Relaxed structures from a DFT study of O at the coincidence interface of Ir(111) with N-terminated TiN(111)

They can include metastable forms and reference structures, such as a clean host or a free molecule. Learned potentials proposed many of the starting structures, and made any amorphous part.

A periodic cell (Ir93N52Ti39), relaxed in r2SCAN with the first 42 atoms held:
184
Lattice="10.8748 0 0 -5.4374 9.4178 0 0.0246 1.0838 21.7513" pbc="T T T"
Ti 7.55 0.943 17.796
Ti -0.409 1.743 17.827
Ti 2.505 2.425 17.762
Ti 5.468 3.04 17.786
Ti 0.479 4.67 17.812
Ti 3.389 5.272 17.8
Ti 1.255 7.512 17.805
Ti 4.16 8.182 17.803
Ti -3.866 8.955 17.81
Ti -0.899 9.644 17.826
Ti 8.428 3.881 17.874
Ti 6.262 5.952 17.871
Ti -1.74 6.808 17.893
N 5.825 1.366 18.747
N 0.884 2.955 18.691
N 3.794 3.553 18.684
N -2.586 10.158 18.69
N 8.801 2.199 18.814
N 6.695 4.219 18.769
N -1.159 5.136 18.775
N 1.765 5.807 18.752
N 4.616 6.474 18.802
N -3.465 7.292 18.777
N -0.461 7.974 18.8
N 5.375 9.483 18.754
N 2.506 8.688 18.97
Ir 9.23 3.09 20.644
Ir 5.172 5.687 20.643
Ir -1.414 7.909 20.645
Ir 1.109 3.146 20.675
Ir 3.842 3.274 20.67
Ir 6.533 3.368 20.664
Ir -0.319 5.431 20.665
Ir 2.393 5.567 20.666
Ir 1.184 7.924 20.712
Ir 3.858 7.929 20.713
Ir 6.763 7.881 20.669
Ir 2.51 10.25 20.707
Ir 5.287 10.157 20.667
Ir -2.848 10.258 20.674
Ir -0.138 10.369 20.663
Ir 7.953 5.562 20.823
Ir -0.226 1.31 1.111
Ir 2.495 1.343 1.101
Ir 7.895 1.321 1.105
Ir 5.19 1.373 1.108
Ir -1.595 3.645 1.146
Ir 1.114 3.663 1.111
Ir 3.829 3.708 1.113
Ir 6.529 3.721 1.147
Ir -0.192 6.028 1.108
Ir 2.492 6.03 1.138
Ir 5.225 6.078 1.107
Ir -4.255 8.402 1.109
Ir -1.554 8.415 1.114
Ir 1.131 8.408 1.138
Ir 3.872 8.397 1.132
Ir -2.888 6.067 1.151
Ir 1.136 0.561 3.331
Ir 3.847 0.566 3.337
Ir 6.574 0.555 3.311
Ir 9.295 0.55 3.325
Ir -0.23 2.907 3.332
Ir 2.488 2.913 3.338
Ir 5.221 2.907 3.345
Ir 7.933 2.901 3.335
Ir 1.147 5.266 3.331
Ir 3.873 5.276 3.338
Ir 6.59 5.263 3.331
Ir -2.937 7.617 3.348
Ir -0.205 7.628 3.346
Ir 2.511 7.621 3.324
Ir 5.232 7.623 3.317
Ir -1.577 5.259 3.352
Ir -0.2 4.486 5.548
Ir 2.515 4.497 5.541
Ir -1.555 6.843 5.538
Ir 1.145 2.131 5.566
Ir 3.852 2.13 5.553
Ir 6.569 2.115 5.55
Ir 9.299 2.122 5.562
Ir 5.233 4.475 5.55
Ir 7.957 4.472 5.564
Ir 1.158 6.847 5.556
Ir 3.88 6.836 5.56
Ir 6.594 6.827 5.559
Ir -2.944 9.196 5.556
Ir -0.23 9.195 5.556
Ir 2.499 9.194 5.557
Ir 5.218 9.19 5.555
Ir 3.9 3.705 7.737
Ir -0.24 1.347 7.78
Ir 7.924 1.319 7.774
Ir 2.461 1.374 7.804
Ir 5.174 1.362 7.775
Ir 6.597 3.648 7.758
Ir -1.53 3.681 7.777
Ir 1.208 3.753 7.769
Ir -2.889 6.029 7.751
Ir 5.24 5.962 7.8
Ir -0.179 6.079 7.774
Ir 2.551 6.097 7.768
Ir -4.336 8.385 7.783
Ir -1.624 8.417 7.78
Ir 1.124 8.446 7.777
Ir 3.868 8.419 7.764
Ir 6.39 0.721 9.94
Ir 8.178 2.714 9.947
Ir 0.003 2.948 9.947
Ir 2.706 3.072 9.876
Ir 6.825 5.054 9.866
Ir 1.289 5.408 9.931
Ir -3.015 7.54 9.931
Ir 5.108 7.452 9.887
Ir -0.263 7.711 9.938
Ir 2.5 7.89 9.93
Ir 3.627 0.569 9.975
Ir -1.427 5.234 9.957
Ir -4.58 9.856 9.97
Ti 4.674 4.879 10.952
N 3.602 3.431 11.658
N 4.578 6.633 11.703
N 5.879 1.392 11.771
N 8.694 2.161 11.798
N 0.731 2.878 11.843
N 6.449 4.425 11.782
N 2.545 8.649 11.785
N 5.433 9.464 11.761
N 2.978 0.667 11.88
N -1.34 5.1 11.932
N 1.664 5.733 11.86
N -3.343 7.274 11.892
N -0.385 7.913 11.913
Ti 4.235 1.909 12.724
Ti 7.007 2.727 12.677
Ti 2.074 4.03 12.729
Ti 7.764 5.546 12.75
Ti 1.266 1.169 12.752
Ti -0.934 3.362 12.766
Ti -0.014 6.211 12.8
Ti 2.939 6.946 12.774
Ti 5.815 7.739 12.768
Ti -2.048 8.414 12.804
Ti 0.896 9.142 12.771
Ti 3.76 9.901 12.78
N 7.521 0.938 14.091
N -0.449 1.692 14.091
N 2.494 2.412 14.08
N 5.441 3.039 14.129
N 8.31 3.862 14.088
N 0.38 4.584 14.13
N 3.281 5.312 14.13
N 1.256 7.467 14.121
N 4.185 8.201 14.072
N -3.772 8.937 14.121
N -0.829 9.632 14.12
N 6.317 6.095 14.171
N -1.687 6.761 14.164
Ti 3.796 3.652 15.183
Ti 6.64 4.329 15.248
Ti 4.62 6.497 15.239
Ti 5.861 1.384 15.284
Ti 8.722 2.149 15.294
Ti 0.79 2.908 15.27
Ti -1.296 5.08 15.328
Ti 1.682 5.799 15.307
Ti -3.356 7.262 15.329
Ti -0.397 7.953 15.331
Ti 2.531 8.659 15.304
Ti 5.393 9.431 15.295
Ti -2.516 10.149 15.283
N 4.178 1.911 16.443
N 2.097 4.102 16.442
N 1.234 1.215 16.451
N 7.105 2.632 16.487
N -0.858 3.381 16.48
N 5.015 4.814 16.458
N 7.932 5.547 16.528
N -0.002 6.283 16.507
N 2.933 6.997 16.504
N 5.828 7.728 16.492
N -2.101 8.454 16.499
N 0.844 9.156 16.516
N 3.752 9.895 16.507

A periodic cell (Ir93N52OTi39), relaxed in r2SCAN with the first 42 atoms held:
185
Lattice="10.8748 0 0 -5.4374 9.4178 0 0.0246 1.0838 21.7513" pbc="T T T"
Ti 7.55 0.943 17.796
Ti -0.409 1.743 17.827
Ti 2.505 2.425 17.762
Ti 5.468 3.04 17.786
Ti 0.479 4.67 17.812
Ti 3.389 5.272 17.8
Ti 1.255 7.512 17.805
Ti 4.16 8.182 17.803
Ti -3.866 8.955 17.81
Ti -0.899 9.644 17.826
Ti 8.428 3.881 17.874
Ti 6.262 5.952 17.871
Ti -1.74 6.808 17.893
N 5.825 1.366 18.747
N 0.884 2.955 18.691
N 3.794 3.553 18.684
N -2.586 10.158 18.69
N 8.801 2.199 18.814
N 6.695 4.219 18.769
N -1.159 5.136 18.775
N 1.765 5.807 18.752
N 4.616 6.474 18.802
N -3.465 7.292 18.777
N -0.461 7.974 18.8
N 5.375 9.483 18.754
N 2.506 8.688 18.97
Ir 9.23 3.09 20.644
Ir 5.172 5.687 20.643
Ir -1.414 7.909 20.645
Ir 1.109 3.146 20.675
Ir 3.842 3.274 20.67
Ir 6.533 3.368 20.664
Ir -0.319 5.431 20.665
Ir 2.393 5.567 20.666
Ir 1.184 7.924 20.712
Ir 3.858 7.929 20.713
Ir 6.763 7.881 20.669
Ir 2.51 10.25 20.707
Ir 5.287 10.157 20.667
Ir -2.848 10.258 20.674
Ir -0.138 10.369 20.663
Ir 7.953 5.562 20.823
Ir -0.229 1.31 1.111
Ir 2.494 1.342 1.099
Ir 7.894 1.319 1.105
Ir 5.19 1.369 1.109
Ir -1.598 3.644 1.147
Ir 1.112 3.664 1.108
Ir 3.827 3.707 1.107
Ir 6.53 3.718 1.147
Ir -0.196 6.026 1.109
Ir 2.486 6.027 1.131
Ir 5.221 6.075 1.104
Ir -4.258 8.401 1.109
Ir -1.555 8.414 1.115
Ir 1.128 8.406 1.138
Ir 3.869 8.393 1.131
Ir -2.89 6.066 1.151
Ir 9.291 0.547 3.317
Ir 1.132 0.559 3.328
Ir 3.842 0.561 3.343
Ir 6.568 0.553 3.317
Ir -0.235 2.904 3.332
Ir 2.484 2.91 3.333
Ir 5.206 2.908 3.329
Ir 7.925 2.897 3.338
Ir 1.143 5.263 3.334
Ir 3.869 5.273 3.333
Ir 6.586 5.257 3.329
Ir -2.941 7.614 3.348
Ir 2.506 7.618 3.329
Ir 5.23 7.617 3.313
Ir -1.582 5.256 3.355
Ir -0.214 7.624 3.35
Ir 3.854 2.129 5.549
Ir -0.197 4.481 5.544
Ir 2.516 4.484 5.537
Ir -1.573 6.835 5.549
Ir 1.146 6.834 5.549
Ir 3.875 6.814 5.545
Ir 6.589 6.817 5.549
Ir 2.488 9.181 5.55
Ir 5.212 9.178 5.549
Ir 1.148 2.126 5.556
Ir 6.575 2.112 5.571
Ir 9.293 2.119 5.558
Ir 5.234 4.461 5.552
Ir 7.955 4.468 5.568
Ir -2.953 9.188 5.56
Ir -0.237 9.192 5.564
Ir -0.207 1.346 7.747
Ir 7.964 1.279 7.72
Ir 3.888 8.349 7.734
Ir 2.455 1.375 7.808
Ir 5.15 1.357 7.765
Ir -1.514 3.685 7.756
Ir 3.898 3.696 7.751
Ir 6.591 3.655 7.767
Ir 1.216 3.751 7.779
Ir -2.919 6.015 7.768
Ir 5.235 5.962 7.792
Ir -0.2 6.074 7.774
Ir 2.541 6.074 7.765
Ir -4.338 8.379 7.777
Ir -1.634 8.413 7.78
Ir 1.112 8.418 7.771
O 8.286 0.859 9.69
Ir 0.044 2.939 9.937
Ir 2.77 3.143 9.933
Ir 6.719 5.064 9.936
Ir -1.49 5.217 9.944
Ir 1.254 5.433 9.932
Ir -3.045 7.532 9.936
Ir -0.297 7.716 9.931
Ir 2.494 7.819 9.935
Ir 3.59 0.564 9.975
Ir 6.265 0.731 9.977
Ir 8.21 2.823 9.993
Ir 5.079 7.335 9.951
Ir -4.705 9.786 9.961
N 3.715 3.613 11.671
N 4.617 6.562 11.749
N 5.891 1.411 11.812
N 8.739 2.205 11.849
N 0.753 2.878 11.82
N 6.652 4.415 11.817
N 2.532 8.63 11.793
N 5.406 9.457 11.769
N 2.959 0.675 11.863
N -1.305 5.091 11.927
N 1.634 5.753 11.859
N -3.327 7.275 11.899
N -0.392 7.922 11.909
Ti 4.211 1.928 12.64
Ti 4.934 4.849 12.641
Ti 1.253 1.174 12.749
Ti 7.07 2.702 12.724
Ti 2.057 4.046 12.698
Ti 2.921 6.981 12.744
Ti -0.889 3.377 12.806
Ti 7.895 5.593 12.821
Ti -0.007 6.234 12.812
Ti 5.838 7.762 12.768
Ti -2.043 8.433 12.811
Ti 0.878 9.148 12.788
Ti 3.744 9.912 12.783
N 7.525 0.952 14.089
N -0.437 1.692 14.093
N 2.498 2.416 14.064
N 5.422 3.133 14.057
N 8.342 3.867 14.134
N 0.404 4.586 14.125
N 3.357 5.301 14.061
N 6.261 6.045 14.116
N 1.262 7.477 14.121
N 4.183 8.208 14.082
N -3.779 8.938 14.114
N -0.834 9.651 14.107
N -1.686 6.761 14.161
Ti 3.778 3.621 15.226
Ti 5.856 1.401 15.271
Ti 8.738 2.155 15.307
Ti 0.801 2.906 15.273
Ti 6.678 4.338 15.305
Ti -1.272 5.084 15.346
Ti 1.711 5.797 15.291
Ti 4.616 6.537 15.287
Ti -3.37 7.263 15.331
Ti -0.399 7.947 15.335
Ti 2.524 8.673 15.303
Ti 5.398 9.444 15.295
Ti -2.513 10.145 15.265
N 4.178 1.918 16.436
N 2.105 4.105 16.442
N 1.239 1.215 16.45
N 7.103 2.636 16.488
N -0.844 3.385 16.489
N 5.017 4.816 16.466
N 7.933 5.551 16.53
N 0.015 6.287 16.503
N 2.931 7.001 16.503
N 5.829 7.73 16.497
N -2.102 8.451 16.489
N 0.84 9.168 16.505
N 3.752 9.897 16.51

A periodic cell (Ir92N52OTi39), relaxed in r2SCAN with the first 42 atoms held:
184
Lattice="10.8748 0 0 -5.4374 9.4178 0 0.0246 1.0838 21.7513" pbc="T T T"
Ti 7.55 0.943 17.796
Ti -0.409 1.743 17.827
Ti 2.505 2.425 17.762
Ti 5.468 3.04 17.786
Ti 0.479 4.67 17.812
Ti 3.389 5.272 17.8
Ti 1.255 7.512 17.805
Ti 4.16 8.182 17.803
Ti -3.866 8.955 17.81
Ti -0.899 9.644 17.826
Ti 8.428 3.881 17.874
Ti 6.262 5.952 17.871
Ti -1.74 6.808 17.893
N 5.825 1.366 18.747
N 0.884 2.955 18.691
N 3.794 3.553 18.684
N -2.586 10.158 18.69
N 8.801 2.199 18.814
N 6.695 4.219 18.769
N -1.159 5.136 18.775
N 1.765 5.807 18.752
N 4.616 6.474 18.802
N -3.465 7.292 18.777
N -0.461 7.974 18.8
N 5.375 9.483 18.754
N 2.506 8.688 18.97
Ir 9.23 3.09 20.644
Ir 5.172 5.687 20.643
Ir -1.414 7.909 20.645
Ir 1.109 3.146 20.675
Ir 3.842 3.274 20.67
Ir 6.533 3.368 20.664
Ir -0.319 5.431 20.665
Ir 2.393 5.567 20.666
Ir 1.184 7.924 20.712
Ir 3.858 7.929 20.713
Ir 6.763 7.881 20.669
Ir 2.51 10.25 20.707
Ir 5.287 10.157 20.667
Ir -2.848 10.258 20.674
Ir -0.138 10.369 20.663
Ir 7.953 5.562 20.823
Ir -0.24 1.303 1.11
Ir 2.484 1.332 1.101
Ir 7.883 1.313 1.104
Ir 5.178 1.362 1.109
Ir -1.61 3.64 1.141
Ir 1.104 3.654 1.109
Ir 3.816 3.697 1.116
Ir 6.517 3.715 1.146
Ir -0.208 6.017 1.113
Ir 2.479 6.02 1.141
Ir 5.209 6.066 1.111
Ir -4.269 8.391 1.112
Ir -1.568 8.404 1.124
Ir 1.118 8.398 1.137
Ir 3.859 8.385 1.133
Ir -2.908 6.054 1.155
Ir 1.105 0.546 3.323
Ir 3.822 0.549 3.341
Ir 6.554 0.537 3.314
Ir 9.268 0.533 3.322
Ir -0.257 2.895 3.322
Ir 2.462 2.9 3.342
Ir 5.196 2.891 3.345
Ir 7.909 2.887 3.332
Ir 6.555 5.239 3.348
Ir 1.122 5.251 3.333
Ir 3.843 5.255 3.348
Ir -0.229 7.606 3.347
Ir 2.488 7.599 3.329
Ir 5.204 7.6 3.321
Ir -1.601 5.24 3.368
Ir -2.968 7.6 3.357
Ir 1.101 2.113 5.547
Ir 3.812 2.093 5.549
Ir 6.54 2.099 5.55
Ir -1.607 6.814 5.546
Ir -2.993 9.156 5.54
Ir -0.256 9.16 5.541
Ir 9.264 2.099 5.55
Ir 5.174 4.426 5.592
Ir 7.913 4.447 5.572
Ir -0.232 4.465 5.556
Ir 2.496 4.452 5.588
Ir 1.122 6.814 5.565
Ir 3.838 6.79 5.583
Ir 6.544 6.787 5.561
Ir 2.474 9.159 5.558
Ir 5.174 9.154 5.552
Ir 2.376 1.276 7.691
Ir 5.171 1.287 7.711
Ir -0.281 1.325 7.769
Ir 7.9 1.291 7.767
Ir -1.575 3.644 7.776
Ir 6.555 3.616 7.797
Ir 1.142 3.712 7.774
Ir 5.186 5.909 7.812
Ir -2.957 5.991 7.776
Ir 2.505 6.021 7.813
Ir -0.243 6.053 7.767
Ir -4.385 8.329 7.779
Ir -1.666 8.383 7.757
Ir 1.102 8.401 7.773
Ir 3.835 8.368 7.777
Ir 3.808 3.549 7.901
O 3.663 2.716 9.658
Ir 3.607 0.688 9.865
Ir 6.379 0.74 9.923
Ir 8.152 2.697 9.941
Ir 0.004 2.914 9.931
Ir 6.68 5.039 9.938
Ir -1.516 5.21 9.933
Ir 1.166 5.455 9.938
Ir 5.079 7.332 9.944
Ir -3.049 7.56 9.932
Ir -0.326 7.738 9.927
Ir 2.48 7.888 9.943
Ir -4.652 9.802 9.937
N 3.027 0.769 11.819
N 5.924 1.438 11.771
N 8.772 2.179 11.77
N 0.809 2.922 11.776
N 6.691 4.426 11.825
N 1.665 5.775 11.825
N 4.645 6.597 11.768
N 2.576 8.696 11.762
N 5.462 9.488 11.759
N 3.797 3.667 11.909
N -1.273 5.111 11.906
N -3.298 7.304 11.894
N -0.365 7.949 11.903
Ti 1.309 1.234 12.69
Ti 4.27 2.003 12.688
Ti 7.128 2.715 12.716
Ti 2.132 4.076 12.688
Ti 4.993 4.897 12.695
Ti 2.944 7.014 12.726
Ti -2.018 8.498 12.75
Ti -0.847 3.378 12.76
Ti 7.939 5.612 12.809
Ti 0.025 6.252 12.817
Ti 5.873 7.804 12.759
Ti 0.909 9.19 12.75
Ti 3.787 9.931 12.791
N 7.547 0.97 14.079
N -0.41 1.719 14.073
N 2.515 2.432 14.082
N 5.474 3.143 14.09
N 8.371 3.879 14.114
N 0.421 4.601 14.119
N 3.37 5.344 14.085
N 6.29 6.065 14.123
N -1.664 6.779 14.148
N 1.285 7.497 14.107
N 4.207 8.232 14.076
N -3.747 8.966 14.1
N -0.812 9.668 14.105
Ti 5.885 1.413 15.274
Ti 8.761 2.175 15.3
Ti 0.816 2.923 15.256
Ti 3.797 3.642 15.254
Ti 6.702 4.347 15.306
Ti -1.257 5.09 15.334
Ti 1.727 5.816 15.289
Ti 4.632 6.568 15.286
Ti -3.343 7.275 15.321
Ti -0.38 7.959 15.322
Ti 2.538 8.692 15.293
Ti 5.417 9.468 15.285
Ti -2.498 10.155 15.257
N 1.253 1.226 16.446
N 4.191 1.928 16.436
N 2.118 4.117 16.442
N 7.122 2.645 16.49
N -0.831 3.396 16.484
N 5.032 4.83 16.47
N 7.949 5.565 16.528
N 0.024 6.296 16.499
N 2.941 7.014 16.502
N 5.844 7.746 16.49
N -2.089 8.463 16.484
N 0.853 9.175 16.503
N 3.766 9.91 16.505

A slab (Ir93N52OTi39), relaxed in r2SCAN with the first 42 atoms held:
185
Lattice="10.8748 0 0 -5.4374 9.4178 0 0 0 32.82" pbc="T T F"
Ti 7.55 0.943 12.436
Ti 2.505 2.425 12.401
Ti 5.468 3.04 12.425
Ti 3.389 5.272 12.439
Ti 1.255 7.512 12.445
Ti 4.16 8.182 12.442
Ti -3.866 8.955 12.449
Ti 4.538 0.226 12.466
Ti -0.409 1.743 12.467
Ti 8.428 3.881 12.514
Ti 0.479 4.67 12.451
Ti 6.262 5.952 12.511
Ti -1.74 6.808 12.533
N 2.851 0.74 13.329
N 0.884 2.955 13.33
N 3.794 3.553 13.324
N 10.812 0.065 13.394
N 5.825 1.366 13.387
N 6.695 4.219 13.409
N -1.159 5.136 13.415
N 1.765 5.807 13.392
N 4.616 6.474 13.442
N -3.465 7.292 13.416
N -0.461 7.974 13.44
N 8.801 2.199 13.454
N 2.506 8.688 13.609
Ir -0.15 0.739 15.307
Ir 2.589 0.84 15.314
Ir 7.947 0.832 15.347
Ir 5.299 0.951 15.302
Ir -1.645 3.09 15.284
Ir 1.109 3.146 15.314
Ir 3.842 3.274 15.309
Ir 6.533 3.368 15.304
Ir -0.319 5.431 15.304
Ir 2.393 5.567 15.305
Ir 5.172 5.687 15.282
Ir -4.112 7.881 15.308
Ir -1.414 7.909 15.284
Ir 1.184 7.924 15.351
Ir 3.858 7.929 15.352
Ir -2.922 5.562 15.462
N 2.924 0.715 6.504
N 5.857 1.442 6.51
N 8.78 2.174 6.516
N 0.831 2.898 6.504
N 3.767 3.619 6.501
N 6.696 4.344 6.517
N -1.258 5.071 6.519
N 1.671 5.795 6.511
N 4.605 6.517 6.514
N -3.348 7.238 6.519
N -0.422 7.961 6.518
N 2.508 8.69 6.512
N 5.434 9.413 6.512
Ti 1.253 1.207 7.239
Ti 4.18 1.926 7.235
Ti 2.092 4.101 7.236
Ti 5.021 4.828 7.25
Ti 9.198 0.482 7.252
Ti 7.103 2.654 7.256
Ti -0.842 3.379 7.256
Ti -2.929 5.551 7.268
Ti 0 6.269 7.261
Ti 2.931 7 7.25
Ti 5.859 7.729 7.259
Ti -2.092 8.445 7.257
Ti 0.834 9.168 7.252
N 4.594 0.233 8.787
N 7.529 0.961 8.792
N -0.42 1.693 8.787
N 2.508 2.411 8.778
N 5.444 3.137 8.788
N 8.366 3.868 8.808
N 0.41 4.591 8.793
N 3.35 5.306 8.783
N 6.28 6.03 8.807
N -1.682 6.755 8.812
N 1.252 7.483 8.794
N 4.181 8.206 8.792
N -3.767 8.923 8.794
Ti 10.839 0.026 9.909
Ti 2.919 0.706 9.874
Ti 5.848 1.399 9.902
Ti 8.75 2.167 9.926
Ti 0.819 2.911 9.877
Ti 3.781 3.62 9.865
Ti 6.695 4.334 9.918
Ti -1.253 5.077 9.928
Ti 1.712 5.805 9.905
Ti 4.616 6.544 9.922
Ti -3.357 7.244 9.926
Ti -0.402 7.939 9.931
Ti 2.51 8.685 9.914
N 9.194 0.479 11.139
N 1.239 1.211 11.084
N 4.181 1.914 11.078
N 7.115 2.635 11.124
N -0.84 3.385 11.119
N 2.102 4.109 11.08
N 5.026 4.821 11.108
N 0.012 6.288 11.13
N 2.932 7.006 11.136
N 5.836 7.729 11.127
N -2.102 8.446 11.119
N 0.84 9.166 11.138
N -2.93 5.551 11.16
Ir 1.194 0.068 17.502
Ir 3.901 0.08 17.516
Ir 6.591 0.083 17.528
Ir 9.325 0.065 17.527
Ir -0.205 2.395 17.505
Ir 2.515 2.421 17.496
Ir 7.918 2.411 17.496
Ir 5.213 2.456 17.503
Ir -1.571 4.728 17.542
Ir 1.136 4.748 17.506
Ir 3.851 4.79 17.511
Ir 6.553 4.807 17.539
Ir -2.877 7.15 17.544
Ir -0.175 7.115 17.515
Ir 2.506 7.116 17.535
Ir 5.237 7.163 17.501
Ir 1.155 1.637 19.724
Ir 3.873 1.646 19.743
Ir 6.592 1.648 19.718
Ir 9.308 1.634 19.723
Ir -0.214 3.983 19.73
Ir 2.511 3.985 19.734
Ir 5.236 3.996 19.744
Ir 7.947 3.988 19.733
Ir -1.57 6.343 19.746
Ir 1.16 6.337 19.733
Ir 6.588 6.346 19.733
Ir 3.874 6.35 19.734
Ir -2.92 8.694 19.738
Ir -0.189 8.71 19.739
Ir 2.52 8.705 19.725
Ir 5.239 8.702 19.714
Ir -0.188 5.556 21.944
Ir -4.278 7.922 21.946
Ir 1.167 7.911 21.95
Ir 5.244 0.846 21.956
Ir 7.95 0.849 21.967
Ir -0.213 0.854 21.952
Ir 2.51 0.862 21.961
Ir -1.569 3.209 21.967
Ir 1.164 3.204 21.954
Ir 3.876 3.198 21.976
Ir 6.575 3.214 21.953
Ir -2.916 5.562 21.959
Ir 2.521 5.565 21.97
Ir 5.24 5.563 21.979
Ir -1.562 7.91 21.971
Ir 3.881 7.907 21.952
Ir 1.127 0.071 24.144
Ir 3.888 0.068 24.132
Ir 1.17 4.786 24.139
Ir -2.926 7.133 24.127
Ir -0.191 7.141 24.134
Ir 6.611 0.087 24.172
Ir 9.309 0.073 24.181
Ir -0.242 2.408 24.192
Ir 2.53 2.433 24.157
Ir 7.945 2.428 24.16
Ir 5.244 2.459 24.211
Ir -1.582 4.758 24.155
Ir 3.88 4.781 24.198
Ir 6.558 4.764 24.212
Ir 2.551 7.111 24.183
Ir 5.208 7.093 24.189
Ir 1.163 1.603 26.299
Ir 3.806 1.595 26.307
Ir 2.382 3.915 26.289
Ir -0.205 4.048 26.3
Ir 1.117 6.343 26.295
Ir -1.548 6.352 26.317
Ir 6.697 6.463 26.294
Ir -2.92 8.72 26.325
Ir -0.178 8.707 26.318
Ir 2.557 8.659 26.285
Ir 5.189 8.686 26.29
Ir 6.488 1.603 26.381
Ir 7.956 4.076 26.388
O 7.294 2.795 27.608

A slab (Ir93N52OTi39), relaxed in r2SCAN with the first 42 atoms held:
185
Lattice="10.8748 0 0 -5.4374 9.4178 0 0 0 32.82" pbc="T T F"
Ti 7.55 0.943 12.436
Ti 2.505 2.425 12.401
Ti 5.468 3.04 12.425
Ti 3.389 5.272 12.439
Ti 1.255 7.512 12.445
Ti 4.16 8.182 12.442
Ti -3.866 8.955 12.449
Ti 4.538 0.226 12.466
Ti -0.409 1.743 12.467
Ti 8.428 3.881 12.514
Ti 0.479 4.67 12.451
Ti 6.262 5.952 12.511
Ti -1.74 6.808 12.533
N 2.851 0.74 13.329
N 0.884 2.955 13.33
N 3.794 3.553 13.324
N 10.812 0.065 13.394
N 5.825 1.366 13.387
N 6.695 4.219 13.409
N -1.159 5.136 13.415
N 1.765 5.807 13.392
N 4.616 6.474 13.442
N -3.465 7.292 13.416
N -0.461 7.974 13.44
N 8.801 2.199 13.454
N 2.506 8.688 13.609
Ir -0.15 0.739 15.307
Ir 2.589 0.84 15.314
Ir 7.947 0.832 15.347
Ir 5.299 0.951 15.302
Ir -1.645 3.09 15.284
Ir 1.109 3.146 15.314
Ir 3.842 3.274 15.309
Ir 6.533 3.368 15.304
Ir -0.319 5.431 15.304
Ir 2.393 5.567 15.305
Ir 5.172 5.687 15.282
Ir -4.112 7.881 15.308
Ir -1.414 7.909 15.284
Ir 1.184 7.924 15.351
Ir 3.858 7.929 15.352
Ir -2.922 5.562 15.462
N 2.925 0.715 6.504
N 5.857 1.442 6.51
N 8.78 2.174 6.516
N 0.831 2.898 6.505
N 3.767 3.619 6.501
N 6.696 4.344 6.517
N -1.258 5.071 6.52
N 1.671 5.795 6.511
N 4.605 6.517 6.515
N -3.348 7.238 6.52
N -0.422 7.961 6.518
N 2.508 8.69 6.512
N 5.434 9.413 6.512
Ti 1.253 1.207 7.239
Ti 4.18 1.926 7.235
Ti 2.092 4.101 7.236
Ti 5.02 4.828 7.25
Ti 9.198 0.482 7.252
Ti 7.103 2.653 7.257
Ti -0.842 3.379 7.256
Ti -2.929 5.551 7.268
Ti 0 6.269 7.261
Ti 2.931 7 7.25
Ti 5.859 7.729 7.26
Ti -2.092 8.445 7.257
Ti 0.834 9.167 7.252
N 4.594 0.233 8.787
N 7.529 0.962 8.793
N -0.42 1.693 8.787
N 2.508 2.41 8.778
N 5.444 3.137 8.788
N 8.366 3.868 8.808
N 0.41 4.591 8.793
N 3.35 5.306 8.783
N 6.28 6.029 8.807
N -1.681 6.755 8.812
N 1.252 7.483 8.794
N 4.181 8.206 8.792
N -3.767 8.923 8.794
Ti 10.839 0.026 9.909
Ti 2.919 0.706 9.874
Ti 5.849 1.398 9.902
Ti 8.749 2.166 9.927
Ti 0.819 2.91 9.877
Ti 3.781 3.62 9.865
Ti 6.695 4.333 9.918
Ti -1.253 5.077 9.928
Ti 1.712 5.804 9.905
Ti 4.616 6.544 9.923
Ti -3.357 7.244 9.927
Ti -0.402 7.938 9.932
Ti 2.51 8.685 9.914
N 9.194 0.479 11.139
N 1.239 1.211 11.084
N 4.182 1.914 11.078
N 7.115 2.635 11.124
N -0.839 3.384 11.119
N 2.102 4.108 11.08
N 5.027 4.821 11.108
N 0.012 6.287 11.13
N 2.932 7.006 11.136
N 5.836 7.729 11.127
N -2.101 8.445 11.119
N 0.84 9.165 11.138
N -2.93 5.551 11.16
Ir 1.198 0.065 17.504
Ir 3.902 0.079 17.516
Ir 6.591 0.083 17.527
Ir 9.328 0.066 17.527
Ir -0.203 2.395 17.504
Ir 2.517 2.421 17.496
Ir 7.919 2.412 17.497
Ir 5.214 2.457 17.501
Ir -1.57 4.732 17.543
Ir 1.136 4.746 17.502
Ir 3.848 4.791 17.51
Ir 6.552 4.808 17.538
Ir -0.174 7.113 17.515
Ir 2.508 7.118 17.533
Ir -2.876 7.153 17.549
Ir 5.237 7.162 17.503
Ir 1.154 1.643 19.726
Ir 3.874 1.649 19.737
Ir 6.592 1.647 19.714
Ir 9.31 1.635 19.721
Ir -0.208 3.988 19.726
Ir 2.51 3.99 19.74
Ir 5.236 3.999 19.744
Ir 7.949 3.988 19.731
Ir 1.158 6.34 19.736
Ir 3.87 6.349 19.739
Ir 6.587 6.344 19.733
Ir -2.92 8.694 19.738
Ir -0.187 8.707 19.738
Ir 2.521 8.7 19.722
Ir 5.237 8.699 19.716
Ir -1.565 6.338 19.752
Ir 2.514 0.844 21.94
Ir -0.208 0.852 21.946
Ir 5.241 0.851 21.954
Ir 7.957 0.855 21.953
Ir -1.566 3.205 21.954
Ir 1.168 3.2 21.959
Ir 3.871 3.192 21.97
Ir 6.581 3.213 21.953
Ir -2.92 5.561 21.962
Ir -0.2 5.558 21.972
Ir 2.512 5.572 21.97
Ir 5.232 5.561 21.985
Ir -4.279 7.917 21.952
Ir -1.57 7.916 21.962
Ir 1.158 7.926 21.963
Ir 3.875 7.907 21.965
Ir 1.144 0.072 24.136
Ir 3.895 0.075 24.143
Ir 1.172 4.779 24.131
Ir -2.917 7.136 24.134
Ir 6.616 0.082 24.154
Ir 9.323 0.079 24.171
Ir -0.227 2.407 24.186
Ir 2.53 2.444 24.173
Ir 7.954 2.429 24.167
Ir 5.232 2.467 24.19
Ir -1.566 4.765 24.159
Ir 3.869 4.773 24.186
Ir 6.545 4.778 24.201
Ir -0.173 7.135 24.166
Ir 2.539 7.108 24.199
Ir 5.215 7.098 24.197
Ir 1.196 1.613 26.293
Ir 3.846 1.613 26.3
Ir 6.622 1.692 26.285
Ir -0.274 3.968 26.292
Ir 7.937 3.955 26.292
Ir -1.525 6.359 26.325
Ir 6.721 6.418 26.292
Ir -2.914 8.716 26.325
Ir -0.153 8.73 26.318
Ir 5.194 8.7 26.285
Ir 2.585 8.792 26.29
Ir 2.444 3.91 26.383
Ir 1.127 6.422 26.405
O 2.358 5.409 27.515
